Relaxed structures from a DFT study of interstitial H in amorphous In-Zn oxide (In:Zn = 1:2)

They can include metastable forms and reference structures, such as a clean host or a free molecule. Learned potentials proposed many of the starting structures, and made any amorphous part.

A periodic cell (HIn24O84Zn48, charge +1), relaxed in r2SCAN:
157
Lattice="12.4766 0 0 0 12.4766 0 0 0 12.4766" pbc="T T T"
O 9.553 9.132 0.128
O 8.679 0.656 0.208
O 11.175 11.498 0.15
O 2.608 9.884 0.278
In 0.635 10.656 0.617
In 6.609 12.469 0.63
O 11.913 6.481 0.669
O 11.682 2.222 0.848
In 7.415 9.176 0.845
Zn 10.5 5.18 1.041
O 9.186 6.557 0.968
Zn 9.372 2.344 1.139
O 5.219 9.297 1.188
O 1.599 4.386 1.27
In 7.374 5.645 1.342
O 4.512 12.244 1.35
Zn 10.738 8.008 1.374
O 4.447 3.051 1.644
In 9.665 11.695 1.554
In 3.52 5.057 1.704
O 2.882 7.139 1.699
O 0.069 8.959 1.671
Zn 3.808 10.522 1.828
O 5.439 5.876 1.93
Zn 0.882 7.077 1.851
O 8.086 3.72 2.006
O 7.777 10.939 1.984
In 0.068 3.508 2.234
O 0.908 11.75 2.474
O 6.71 1.102 2.581
Zn 6.218 3.02 2.556
In 4.944 7.772 2.594
O 9.927 1.086 2.652
O 7.15 8.162 2.793
O 10.907 4.592 2.87
Zn 3.081 2.384 3.114
Zn 5.203 0.113 3.293
In 11.894 0.483 3.262
O 1.009 2.068 3.362
O 10.613 7.913 3.358
O 10.743 11.042 3.361
Zn 11.993 9.479 3.494
O 3.222 9.935 3.587
Zn 8.228 1.086 3.745
Zn 8.995 4.111 3.697
O 3.144 4.266 3.736
Zn 7.215 10.028 3.669
O 0.869 6.79 3.78
Zn 8.737 7.62 3.884
Zn 2.165 11.653 3.93
O 3.531 0.723 4.04
O 6.319 4.043 4.17
O 4.16 7.023 4.344
In 11.321 6.189 4.432
Zn 2.247 8.248 4.381
O 5.9 11.117 4.493
Zn 4.795 5.041 4.566
Zn 1.733 5.244 4.558
O 9.119 5.824 4.656
O 8.697 2.656 4.934
O 8.465 9.258 4.965
Zn 9.624 10.834 4.959
O 0.649 9.382 5.101
Zn 4.416 10.16 5.236
O 11.722 1.103 5.313
Zn 0.684 2.528 5.251
O 12.467 4.398 5.254
O 8.485 12.386 5.307
Zn 6.786 2.978 5.682
Zn 9.846 1.392 5.804
O 1.746 12.005 5.878
O 5.781 1.398 6.069
In 3.736 0.895 6.181
O 3.349 8.89 6.228
O 2.314 2.513 6.333
O 2.312 5.958 6.257
Zn 4.269 6.915 6.332
Zn 8.52 5.316 6.43
O 11.416 7.099 6.405
Zn 11.557 9.018 6.389
In 6.656 12.029 6.513
Zn 12.295 12.115 6.485
O 4.745 4.956 6.628
Zn 7.687 8.766 6.645
O 10.835 10.806 6.56
O 4.52 11.452 6.827
In 1.832 10.175 6.912
Zn 2.976 4.246 6.999
Zn 11.758 4.253 7.028
O 5.91 7.918 7.152
O 7.374 3.953 7.302
In 0.986 6.997 7.368
O 8.582 7.095 7.391
O 7.882 10.561 7.497
O 9.97 4.48 7.607
O 9.753 1.116 7.728
Zn 1.493 1.47 7.899
O 0.417 8.928 7.925
Zn 9.571 11.578 7.869
O 0.06 2.793 8.13
Zn 8.843 2.889 8.07
Zn 4.328 8.721 8.125
Zn 5.712 4.398 8.252
O 0.269 0.001 8.414
O 3.311 1.022 8.43
O 12.328 5.7 8.529
In 10.311 6.472 8.499
O 2.822 7.538 8.53
Zn 11.355 1.37 8.803
In 7.022 7.145 8.846
O 2.425 10.504 8.92
O 6.356 12.354 8.868
O 2.697 4.312 8.998
In 4.272 11.652 9.014
Zn 0.773 4.165 9.295
O 5.355 9.75 9.366
Zn 3.543 2.579 9.544
O 5.476 5.96 9.527
In 7.371 10.573 9.625
O 5.405 3.115 9.689
Zn 1.394 8.815 9.706
Zn 6.457 1.486 9.847
O 8.331 2.252 9.891
O 8.573 5.807 9.923
O 8.074 8.615 9.884
O 9.448 11.378 9.897
In 3.3 6.162 10.004
Zn 1.121 11.601 9.995
O 10.822 7.545 10.348
O 11.109 1.473 10.686
Zn 9.296 0.719 10.842
In 8.152 4.03 10.886
O 1.57 7.24 10.928
O 0.223 9.999 10.858
In 10.651 10 10.996
O 0.298 4.426 11.12
O 3.93 11.428 11.101
Zn 12.309 6.47 11.234
O 4.25 7.725 11.305
In 8.949 7.344 11.387
O 3.047 2.253 11.453
Zn 11.393 3.196 11.538
In 4.987 9.648 11.474
Zn 5.56 6.263 11.575
O 5.954 1.375 11.741
O 6.849 10.669 11.781
O 1.372 12.346 11.845
O 3.709 4.989 11.865
In 4.963 3.167 12
Zn 1.961 3.803 11.951
H 2.867 10.497 12.001
O 6.589 4.577 12.096
Zn 3.345 0.438 12.214
Zn 12.186 0.743 12.177
O 9.732 3.861 12.243
O 6.999 7.376 12.294
Zn 2.659 7.854 12.42

A periodic cell (HIn24O84Zn48, charge +1), relaxed in HSE06:
157
Lattice="12.4766 0 0 0 12.4766 0 0 0 12.4766" pbc="T T T"
O 9.558 9.122 0.086
O 8.676 0.663 0.228
O 11.166 11.527 0.215
O 2.589 9.883 0.278
In 0.636 10.676 0.644
In 6.608 12.468 0.634
O 11.94 6.469 0.687
O 11.665 2.25 0.846
In 7.416 9.166 0.824
O 9.188 6.563 0.929
Zn 10.498 5.193 1.048
Zn 9.381 2.36 1.142
O 5.214 9.266 1.182
O 1.635 4.304 1.286
In 7.387 5.65 1.302
Zn 10.748 7.997 1.353
O 4.528 12.218 1.355
O 4.459 3.058 1.631
In 9.646 11.734 1.6
In 3.529 5.049 1.691
O 2.883 7.115 1.683
O 0.059 8.979 1.666
Zn 3.815 10.493 1.824
O 5.454 5.867 1.887
Zn 0.887 7.106 1.87
O 8.098 3.747 2.002
O 7.782 10.922 1.963
In 0.065 3.506 2.234
Zn 6.228 3.024 2.543
O 0.885 11.764 2.495
O 6.715 1.098 2.581
In 4.971 7.739 2.578
O 9.936 1.102 2.671
O 7.163 8.16 2.766
O 10.926 4.599 2.867
Zn 3.068 2.398 3.112
Zn 5.2 0.112 3.294
In 11.882 0.481 3.294
O 10.617 7.903 3.344
O 0.984 2.067 3.361
O 10.72 11.056 3.38
Zn 11.968 9.485 3.49
O 3.207 9.962 3.593
Zn 8.995 4.117 3.704
O 3.15 4.281 3.721
Zn 7.207 10.018 3.652
Zn 8.221 1.101 3.761
O 0.876 6.822 3.795
Zn 8.746 7.624 3.881
Zn 2.155 11.672 3.945
O 3.532 0.738 4.048
O 6.319 4.024 4.167
O 4.224 7.025 4.337
In 11.329 6.197 4.43
Zn 2.227 8.295 4.398
Zn 1.741 5.266 4.547
O 5.901 11.109 4.492
Zn 4.804 5.034 4.566
O 9.133 5.828 4.655
O 8.703 2.659 4.942
O 8.448 9.256 4.963
Zn 9.607 10.832 4.987
O 0.625 9.419 5.105
O -0.001 4.399 5.234
Zn 4.405 10.166 5.233
O 11.723 1.094 5.327
Zn 0.69 2.528 5.25
O 8.474 12.391 5.319
Zn 6.782 2.977 5.689
Zn 9.844 1.387 5.814
O 1.742 11.995 5.905
O 5.782 1.386 6.078
In 3.746 0.897 6.184
O 2.322 5.959 6.246
O 3.333 8.889 6.217
O 2.328 2.502 6.327
Zn 4.278 6.911 6.326
Zn 8.528 5.322 6.432
O 11.434 7.094 6.394
Zn 11.571 9.015 6.404
In 6.642 12.022 6.507
Zn 12.281 12.096 6.495
O 4.748 4.947 6.623
O 10.815 10.797 6.586
Zn 7.698 8.767 6.658
O 4.515 11.455 6.826
In 1.845 10.173 6.927
Zn 2.977 4.248 6.997
Zn 11.774 4.254 7.015
O 5.915 7.918 7.169
O 7.375 3.958 7.298
In 1.004 6.989 7.358
O 8.597 7.092 7.399
O 7.864 10.577 7.501
O 9.979 4.474 7.602
O 9.756 1.129 7.739
Zn 1.496 1.445 7.879
O 0.442 8.911 7.915
Zn 9.55 11.595 7.878
O 0.075 2.783 8.114
Zn 8.837 2.899 8.073
Zn 4.332 8.705 8.143
Zn 5.714 4.403 8.255
O 3.312 1.013 8.43
O 0.264 12.472 8.421
O 12.354 5.671 8.47
In 10.323 6.433 8.489
O 2.837 7.51 8.514
Zn 11.369 1.378 8.806
In 7.033 7.136 8.842
O 2.416 10.498 8.93
O 6.337 12.347 8.885
O 2.711 4.308 8.997
In 4.262 11.648 9.016
Zn 0.788 4.161 9.277
O 5.341 9.764 9.372
Zn 3.551 2.572 9.544
O 5.475 5.973 9.519
In 7.349 10.569 9.621
O 5.406 3.113 9.693
Zn 1.341 8.811 9.717
Zn 6.452 1.486 9.858
O 8.319 2.277 9.898
O 8.523 5.802 9.909
O 8.066 8.621 9.864
O 9.405 11.413 9.916
In 3.305 6.162 9.998
Zn 1.11 11.592 10.003
O 10.826 7.379 10.327
O 11.109 1.47 10.691
Zn 9.278 0.765 10.854
In 8.15 4.047 10.889
O 1.574 7.243 10.917
O 0.159 10.014 10.86
O 0.318 4.394 11.105
In 10.617 10.149 11.072
O 3.914 11.411 11.101
Zn 12.326 6.431 11.248
In 8.967 7.352 11.344
O 4.259 7.734 11.291
O 3.067 2.239 11.452
Zn 11.385 3.203 11.531
In 4.983 9.651 11.471
Zn 5.569 6.268 11.56
O 5.954 1.374 11.756
O 6.836 10.661 11.784
Zn 1.976 3.789 11.949
O 3.71 4.987 11.851
O 1.355 12.339 11.864
In 4.966 3.167 11.994
H 2.857 10.492 12.009
O 6.588 4.569 12.089
Zn 3.355 0.426 12.212
Zn 12.181 0.761 12.199
O 9.729 3.878 12.228
O 7.02 7.378 12.268
Zn 2.677 7.851 12.409

A periodic cell (HIn24O84Zn48, charge -1), relaxed in r2SCAN:
157
Lattice="12.4766 0 0 0 12.4766 0 0 0 12.4766" pbc="T T T"
O 9.558 9.132 0.105
O 8.704 0.562 0.212
O 2.705 9.832 0.241
O 11.239 11.499 0.226
In 0.782 10.632 0.546
In 6.584 12.462 0.612
O 11.973 6.424 0.733
In 7.334 9.187 0.785
O 9.26 6.492 0.898
Zn 10.558 5.106 1.036
Zn 9.378 2.245 1.215
O 5.21 9.298 1.245
O 11.755 1.881 1.257
O 1.64 4.347 1.268
In 7.41 5.656 1.327
Zn 10.77 7.974 1.34
O 4.485 12.208 1.338
O 4.472 3.042 1.634
O 0.091 8.96 1.625
In 9.654 11.645 1.584
In 3.559 5.042 1.688
O 2.918 7.096 1.728
Zn 3.713 10.474 1.819
Zn 0.926 7.11 1.876
O 8.069 3.724 2.019
O 5.481 5.848 1.965
O 7.756 10.901 1.977
In 0.114 3.504 2.246
O 0.937 11.714 2.46
O 6.665 1.079 2.586
Zn 6.23 3.017 2.561
In 4.964 7.751 2.599
O 9.778 1.01 2.724
O 7.19 8.13 2.758
O 10.935 4.562 2.894
In 11.909 0.566 3.072
Zn 3.128 2.397 3.103
Zn 5.182 0.037 3.263
O 10.648 7.911 3.323
O 1.131 2.095 3.371
Zn 12.031 9.528 3.438
O 10.763 11.047 3.355
O 3.201 9.951 3.63
Zn 8.994 4.087 3.698
O 3.201 4.293 3.734
Zn 7.209 9.979 3.65
Zn 8.135 1.053 3.803
O 0.916 6.832 3.809
Zn 8.774 7.628 3.841
Zn 2.143 11.685 3.946
O 3.556 0.719 4.041
O 6.33 4.009 4.2
In 11.345 6.187 4.412
O 4.256 7.038 4.385
Zn 2.216 8.313 4.418
O 5.912 11.077 4.496
Zn 4.847 5.072 4.567
Zn 1.792 5.269 4.555
O 9.119 5.832 4.604
O 8.691 2.643 4.949
Zn 9.633 10.837 4.932
O 8.48 9.245 4.961
O 0.623 9.454 5.102
O 11.736 1.105 5.204
Zn 0.718 2.511 5.219
O 0.058 4.399 5.209
Zn 4.412 10.146 5.248
O 8.483 12.366 5.352
Zn 6.805 2.983 5.73
Zn 9.879 1.388 5.77
O 1.751 12.035 5.897
O 5.811 1.392 6.077
In 3.765 0.935 6.156
O 2.335 2.544 6.315
O 2.351 5.982 6.266
O 11.459 7.109 6.343
O 3.315 8.901 6.252
Zn 8.496 5.329 6.37
Zn 4.294 6.924 6.357
Zn 11.544 9.021 6.38
Zn 12.267 12.113 6.396
In 6.667 12.011 6.527
O 4.774 4.96 6.643
O 10.812 10.809 6.56
Zn 7.742 8.742 6.662
O 4.521 11.469 6.799
Zn 11.824 4.21 6.981
Zn 3 4.265 7.011
In 1.817 10.211 6.951
O 5.905 7.946 7.18
O 7.392 3.972 7.333
In 0.975 7.007 7.341
O 9.987 4.452 7.388
O 8.599 7.059 7.404
O 7.867 10.522 7.528
O 9.789 1.114 7.704
Zn 1.487 1.437 7.836
O 0.411 8.938 7.924
Zn 9.532 11.579 7.868
O 0.074 2.756 8.132
Zn 8.905 2.922 8.087
Zn 4.3 8.712 8.182
Zn 5.726 4.395 8.283
O 3.306 1.053 8.371
O 12.356 5.627 8.428
O 0.274 12.433 8.365
In 10.273 6.256 8.572
O 2.776 7.55 8.569
Zn 11.375 1.309 8.807
In 7.015 7.139 8.85
O 6.404 12.369 8.824
O 2.717 4.319 9.007
O 2.443 10.512 8.957
In 4.293 11.703 8.95
Zn 0.803 4.156 9.288
O 5.271 9.779 9.418
Zn 3.529 2.561 9.549
O 5.433 5.976 9.514
O 5.387 3.084 9.678
Zn 1.354 8.783 9.73
In 7.293 10.548 9.666
H 10.307 4.12 9.793
Zn 6.473 1.475 9.861
O 8.333 2.244 9.873
O 8.447 5.808 9.924
O 8.071 8.618 9.884
O 9.395 11.409 9.907
In 3.292 6.181 10.047
Zn 1.134 11.604 9.983
O 10.845 7.279 10.362
O 11.132 1.429 10.709
Zn 9.265 0.748 10.849
O 0.182 10.004 10.824
Zn 11.144 3.366 10.949
In 8.285 4.004 10.951
O 1.56 7.217 10.973
O 4.174 11.788 10.997
O 0.336 4.336 11.14
In 10.634 10.182 11.092
Zn 12.338 6.36 11.293
O 4.265 7.761 11.319
In 8.977 7.354 11.362
O 3.095 2.255 11.464
Zn 5.597 6.311 11.543
In 4.657 9.838 11.537
O 6.197 1.523 11.798
O 6.732 10.661 11.788
O 1.354 12.383 11.799
O 3.743 4.988 11.877
In 5.015 3.188 11.979
Zn 1.984 3.755 11.957
O 6.645 4.603 12.062
Zn 3.264 0.417 12.235
Zn 12.184 0.813 12.216
O 7.046 7.345 12.318
O 9.828 3.671 12.391
Zn 2.667 7.877 12.461

A periodic cell (HIn24O84Zn48, charge -1), relaxed in HSE06:
157
Lattice="12.4766 0 0 0 12.4766 0 0 0 12.4766" pbc="T T T"
O 9.558 9.121 0.077
O 8.687 0.569 0.215
O 2.692 9.825 0.243
O 11.22 11.503 0.254
In 0.78 10.64 0.556
In 6.573 12.453 0.615
O 11.991 6.428 0.739
In 7.325 9.178 0.773
O 9.258 6.486 0.866
Zn 10.562 5.118 1.05
Zn 9.357 2.258 1.213
O 11.762 1.888 1.27
O 1.658 4.318 1.278
In 7.425 5.641 1.282
Zn 10.773 7.969 1.32
O 5.204 9.264 1.25
O 4.494 12.183 1.346
O 4.478 3.048 1.623
O 0.086 8.978 1.621
In 9.629 11.674 1.596
In 3.568 5.035 1.686
O 2.926 7.078 1.725
Zn 3.715 10.446 1.815
O 5.495 5.841 1.877
Zn 0.933 7.134 1.887
O 8.078 3.739 2.017
O 7.753 10.889 1.955
In 0.125 3.499 2.248
Zn 6.236 3.005 2.545
O 0.902 11.729 2.469
O 6.669 1.066 2.585
In 5.001 7.708 2.588
O 9.774 1.026 2.72
O 7.211 8.128 2.729
O 10.967 4.571 2.893
In 11.889 0.578 3.073
Zn 3.127 2.417 3.118
Zn 5.18 0.029 3.266
O 10.646 7.901 3.304
O 1.128 2.1 3.372
Zn 11.97 9.557 3.412
O 10.713 11.069 3.356
O 3.164 9.987 3.629
Zn 7.201 9.965 3.635
Zn 8.971 4.092 3.714
O 3.218 4.316 3.728
Zn 8.135 1.056 3.811
O 0.933 6.885 3.823
Zn 8.777 7.627 3.839
Zn 2.126 11.725 3.948
O 3.562 0.733 4.053
O 6.351 3.962 4.197
In 11.356 6.196 4.399
O 4.464 6.994 4.399
Zn 2.089 8.444 4.42
Zn 1.814 5.311 4.549
O 5.903 11.056 4.497
Zn 4.894 5.047 4.584
O 9.134 5.832 4.608
O 8.703 2.635 4.957
O 8.461 9.236 4.962
Zn 9.609 10.834 4.956
O 0.548 9.558 5.093
O 11.738 1.094 5.198
Zn 0.724 2.518 5.216
O 0.079 4.412 5.197
Zn 4.39 10.137 5.236
O 8.463 12.366 5.364
Zn 6.814 2.958 5.746
Zn 9.88 1.369 5.777
O 1.756 12.035 5.923
O 5.807 1.367 6.097
In 3.771 0.924 6.165
O 3.256 8.884 6.199
O 2.349 2.531 6.309
O 2.364 5.983 6.271
Zn 4.29 6.922 6.343
O 11.507 7.115 6.303
Zn 8.514 5.338 6.381
Zn 11.551 9.028 6.393
Zn 12.257 12.087 6.382
In 6.65 11.991 6.528
O 10.785 10.808 6.581
O 4.779 4.941 6.652
Zn 7.74 8.741 6.675
O 4.51 11.452 6.806
Zn 11.834 4.236 6.969
Zn 3.004 4.261 7.012
In 1.839 10.226 6.974
O 5.899 7.949 7.209
O 7.401 3.969 7.333
In 0.987 7.007 7.331
O 9.998 4.456 7.396
O 8.611 7.056 7.426
O 7.849 10.529 7.535
O 9.794 1.12 7.715
Zn 1.488 1.42 7.812
O 0.44 8.934 7.907
Zn 9.515 11.586 7.885
O 0.088 2.764 8.114
Zn 8.908 2.924 8.095
Zn 4.313 8.696 8.21
Zn 5.733 4.392 8.289
O 3.307 1.046 8.373
O 12.359 5.642 8.412
O 0.272 12.433 8.361
In 10.265 6.216 8.606
O 2.791 7.541 8.559
Zn 11.393 1.324 8.802
O 6.392 12.36 8.839
In 7.021 7.132 8.854
O 2.721 4.324 9.011
O 2.442 10.511 8.967
In 4.29 11.705 8.958
Zn 0.805 4.17 9.27
O 5.262 9.796 9.429
O 5.444 5.981 9.518
Zn 3.53 2.561 9.551
O 5.383 3.078 9.682
Zn 1.337 8.784 9.734
In 7.276 10.542 9.67
H 10.298 4.096 9.786
Zn 6.47 1.474 9.874
O 8.325 2.251 9.887
O 8.446 5.806 9.927
O 8.053 8.617 9.878
O 9.375 11.406 9.925
In 3.304 6.184 10.038
Zn 1.12 11.599 9.988
O 10.839 7.229 10.365
O 11.136 1.421 10.709
O 0.149 10.012 10.825
Zn 9.264 0.757 10.852
In 8.31 4.01 10.947
Zn 11.159 3.355 10.969
O 1.574 7.217 10.962
O 4.149 11.769 10.996
O 0.346 4.329 11.126
In 10.62 10.224 11.121
Zn 12.355 6.356 11.301
In 8.978 7.363 11.345
O 4.272 7.772 11.302
O 3.101 2.258 11.467
In 4.65 9.84 11.538
Zn 5.593 6.305 11.553
O 6.158 1.499 11.807
O 6.715 10.651 11.793
O 1.341 12.374 11.814
O 3.753 4.992 11.865
In 5.018 3.188 11.972
Zn 1.996 3.767 11.955
O 6.663 4.577 12.041
Zn 3.263 0.417 12.229
Zn 12.171 0.807 12.233
O 7.057 7.344 12.299
O 9.834 3.68 12.39
Zn 2.694 7.87 12.457

A periodic cell (HIn24O84Zn48, charge -1), relaxed in r2SCAN:
157
Lattice="12.4766 0 0 0 12.4766 0 0 0 12.4766" pbc="T T T"
O 9.526 9.079 0.121
O 8.664 0.538 0.174
O 2.71 9.825 0.229
O 11.199 11.399 0.173
In 0.778 10.606 0.542
H 11.778 4.093 0.568
In 6.553 12.453 0.594
O 11.96 6.581 0.688
In 7.339 9.181 0.785
O 9.254 6.433 0.939
Zn 10.599 5.133 1.069
O 11.807 1.706 1.23
Zn 9.147 2.256 1.176
O 5.211 9.306 1.242
O 1.687 4.273 1.305
O 4.466 12.212 1.326
In 7.392 5.626 1.352
Zn 10.754 8.027 1.381
In 9.65 11.674 1.555
O 4.446 3.041 1.658
In 3.543 5.057 1.72
O 2.903 7.114 1.738
O 0.093 9.001 1.683
Zn 3.701 10.473 1.817
Zn 0.907 7.15 1.883
O 5.462 5.858 1.99
O 7.759 10.906 1.966
O 8.031 3.714 2.071
In 0.046 3.452 2.178
O 0.934 11.689 2.471
O 6.652 1.08 2.577
Zn 6.186 3.01 2.597
In 4.963 7.769 2.609
O 9.735 1.054 2.679
O 7.179 8.138 2.773
O 10.915 4.579 2.99
In 11.897 0.55 3.071
Zn 3.063 2.419 3.099
Zn 5.16 0.051 3.253
O 1.078 2.122 3.387
O 10.625 7.936 3.361
O 10.741 11.077 3.356
Zn 12.04 9.579 3.467
O 3.201 9.951 3.63
Zn 7.206 10.001 3.639
Zn 9.044 4.085 3.72
Zn 8.127 1.06 3.797
O 3.182 4.303 3.767
O 0.89 6.834 3.814
Zn 8.749 7.626 3.874
Zn 2.143 11.693 3.946
O 3.536 0.736 4.034
O 6.291 4.02 4.214
In 11.323 6.199 4.433
O 4.222 7.066 4.39
Zn 2.236 8.288 4.409
O 5.904 11.096 4.487
Zn 4.82 5.093 4.578
Zn 1.747 5.261 4.553
O 9.095 5.838 4.667
Zn 9.617 10.836 4.935
O 8.683 2.652 4.977
O 8.452 9.259 4.971
O 0.633 9.433 5.122
O 11.719 1.096 5.203
Zn 0.669 2.54 5.229
Zn 4.413 10.157 5.239
O 0.034 4.428 5.285
O 8.467 12.369 5.346
Zn 6.788 2.987 5.719
Zn 9.869 1.366 5.761
O 1.742 12.037 5.903
In 3.754 0.941 6.149
O 5.801 1.399 6.091
O 2.313 2.541 6.309
O 2.336 5.992 6.256
O 3.337 8.911 6.262
Zn 8.504 5.318 6.425
Zn 4.273 6.937 6.371
O 11.412 7.116 6.402
Zn 11.55 9.031 6.388
Zn 12.259 12.125 6.41
In 6.662 12.016 6.531
O 10.808 10.811 6.557
O 4.756 4.977 6.651
Zn 7.69 8.752 6.657
O 4.517 11.478 6.798
In 1.825 10.207 6.937
Zn 11.76 4.24 7.017
Zn 2.983 4.261 6.978
O 5.908 7.93 7.204
O 7.373 3.971 7.328
In 0.982 7.007 7.354
O 8.583 7.083 7.415
O 7.863 10.521 7.537
O 9.971 4.466 7.584
O 9.796 1.098 7.7
Zn 1.479 1.436 7.83
O 0.422 8.937 7.928
Zn 9.54 11.564 7.885
Zn 8.854 2.87 8.035
O 0.055 2.762 8.103
Zn 4.314 8.729 8.181
Zn 5.698 4.391 8.27
O 3.303 1.064 8.371
O 0.25 12.454 8.376
O 12.341 5.675 8.482
In 10.309 6.425 8.511
O 2.804 7.541 8.551
Zn 11.362 1.356 8.825
O 6.406 12.361 8.828
In 7.03 7.118 8.876
O 2.451 10.513 8.946
In 4.29 11.712 8.949
O 2.731 4.321 8.979
Zn 0.813 4.143 9.231
O 5.271 9.791 9.425
Zn 3.532 2.572 9.548
O 5.467 5.954 9.541
O 5.406 3.089 9.691
Zn 1.39 8.785 9.725
In 7.301 10.53 9.673
O 8.332 2.214 9.816
Zn 6.446 1.447 9.875
O 8.547 5.738 9.944
O 8.068 8.586 9.927
O 9.416 11.368 9.912
In 3.304 6.174 10.033
Zn 1.105 11.575 9.954
O 10.829 7.437 10.348
O 11.119 1.493 10.721
Zn 9.271 0.737 10.827
O 0.194 9.974 10.811
In 8.039 3.942 10.89
O 0.306 4.379 11.031
O 1.577 7.216 10.95
In 10.627 10.02 11.042
O 4.213 11.824 11
Zn 12.328 6.42 11.264
O 4.264 7.772 11.31
In 8.973 7.277 11.404
O 3.043 2.269 11.452
In 4.652 9.852 11.539
Zn 11.328 3.218 11.583
Zn 5.56 6.329 11.589
O 6.224 1.58 11.818
O 6.728 10.652 11.785
O 1.358 12.329 11.768
Zn 1.945 3.827 11.946
O 3.693 5.001 11.87
In 4.939 3.176 12.019
O 6.534 4.617 12.107
Zn 3.227 0.418 12.214
Zn 12.145 0.66 12.168
O 9.568 3.618 12.25
O 7.047 7.318 12.349
Zn 2.668 7.864 12.456

A periodic cell (HIn24O84Zn48, charge -1), relaxed in HSE06:
157
Lattice="12.4766 0 0 0 12.4766 0 0 0 12.4766" pbc="T T T"
O 9.538 9.07 0.079
O 8.65 0.549 0.187
O 2.69 9.813 0.24
O 11.183 11.428 0.233
H 11.812 4.115 0.561
In 0.778 10.623 0.57
In 6.545 12.441 0.6
O 12.003 6.59 0.712
In 7.338 9.165 0.763
O 9.27 6.431 0.882
Zn 10.624 5.153 1.089
O 11.772 1.729 1.247
Zn 9.16 2.273 1.173
O 5.209 9.269 1.25
O 1.746 4.155 1.325
In 7.423 5.618 1.294
O 4.476 12.182 1.334
Zn 10.761 8.019 1.358
O 4.468 3.047 1.641
In 9.618 11.713 1.589
In 3.558 5.046 1.708
O 2.905 7.085 1.737
O 0.081 9.031 1.694
Zn 3.708 10.44 1.817
O 5.481 5.859 1.87
Zn 0.92 7.2 1.918
O 7.753 10.888 1.941
O 8.052 3.739 2.063
In 0.046 3.459 2.171
O 0.894 11.72 2.483
O 6.654 1.066 2.577
Zn 6.204 3.003 2.571
In 5.008 7.721 2.596
O 9.724 1.074 2.695
O 7.211 8.129 2.731
O 10.941 4.594 2.998
In 11.87 0.572 3.082
Zn 3.044 2.45 3.086
Zn 5.151 0.052 3.255
O 10.624 7.923 3.346
O 1.055 2.127 3.385
O 10.687 11.106 3.371
Zn 11.96 9.606 3.457
O 3.15 9.992 3.632
Zn 7.189 9.982 3.616
Zn 9.042 4.091 3.729
Zn 8.117 1.073 3.815
O 3.199 4.331 3.755
O 0.901 6.901 3.854
Zn 8.753 7.625 3.874
Zn 2.122 11.742 3.948
O 3.531 0.76 4.036
O 6.311 3.97 4.205
In 11.329 6.209 4.441
O 4.457 7.018 4.406
Zn 2.093 8.442 4.432
Zn 1.775 5.31 4.545
O 5.887 11.072 4.483
Zn 4.869 5.066 4.592
O 9.111 5.839 4.672
O 8.696 2.652 4.988
O 8.426 9.253 4.968
Zn 9.583 10.837 4.968
O 0.539 9.547 5.131
O 11.719 1.09 5.207
Zn 0.677 2.552 5.223
Zn 4.384 10.144 5.228
O 0.056 4.448 5.273
O 8.44 12.375 5.365
Zn 6.788 2.963 5.731
Zn 9.868 1.354 5.771
O 1.744 12.041 5.932
In 3.754 0.932 6.149
O 5.791 1.371 6.1
O 3.258 8.89 6.199
O 2.324 2.53 6.303
O 2.358 5.996 6.256
Zn 8.509 5.316 6.431
Zn 4.277 6.934 6.352
O 11.428 7.12 6.4
Zn 11.546 9.04 6.423
Zn 12.242 12.098 6.399
In 6.635 11.994 6.529
O 10.771 10.811 6.588
O 4.765 4.956 6.656
Zn 7.688 8.75 6.669
O 4.498 11.456 6.8
Zn 11.783 4.24 7.009
Zn 2.991 4.258 6.978
In 1.84 10.227 6.97
O 5.898 7.938 7.231
O 7.377 3.964 7.325
In 1.007 7.004 7.348
O 8.588 7.077 7.42
O 7.839 10.529 7.541
O 9.987 4.462 7.578
O 9.8 1.109 7.713
Zn 1.481 1.408 7.804
O 0.45 8.926 7.918
Zn 9.508 11.584 7.901
Zn 8.856 2.873 8.035
O 0.071 2.753 8.095
Zn 4.324 8.697 8.221
Zn 5.704 4.395 8.279
O 3.305 1.05 8.367
O 12.37 5.657 8.434
O 0.251 12.439 8.377
In 10.324 6.394 8.492
O 2.817 7.526 8.546
Zn 11.383 1.353 8.828
O 6.386 12.35 8.837
In 7.04 7.111 8.878
O 2.742 4.319 8.981
O 2.444 10.505 8.965
In 4.284 11.707 8.954
Zn 0.825 4.142 9.22
O 5.261 9.8 9.437
Zn 3.541 2.565 9.541
O 5.47 5.967 9.541
O 5.406 3.085 9.692
Zn 1.348 8.783 9.741
In 7.279 10.524 9.674
O 8.322 2.231 9.822
Zn 6.445 1.448 9.877
O 8.52 5.74 9.922
O 8.069 8.593 9.899
O 9.38 11.395 9.932
In 3.312 6.172 10.03
Zn 1.095 11.57 9.971
O 10.842 7.3 10.327
O 11.127 1.484 10.727
Zn 9.262 0.775 10.843
O 0.139 9.989 10.819
In 8.063 3.963 10.875
O 1.586 7.216 10.942
O 0.33 4.355 11.027
O 4.175 11.788 10.997
In 10.599 10.14 11.099
Zn 12.35 6.39 11.283
O 4.27 7.777 11.303
O 3.067 2.256 11.445
In 8.996 7.288 11.359
In 4.644 9.846 11.544
Zn 11.331 3.224 11.571
Zn 5.561 6.323 11.599
O 6.181 1.538 11.816
O 6.711 10.64 11.788
O 1.343 12.323 11.794
Zn 1.966 3.808 11.944
O 3.699 4.997 11.854
In 4.951 3.171 12.007
O 6.552 4.592 12.082
Zn 3.234 0.412 12.211
Zn 12.141 0.674 12.201
O 9.576 3.62 12.229
O 7.075 7.319 12.307
Zn 2.688 7.851 12.455
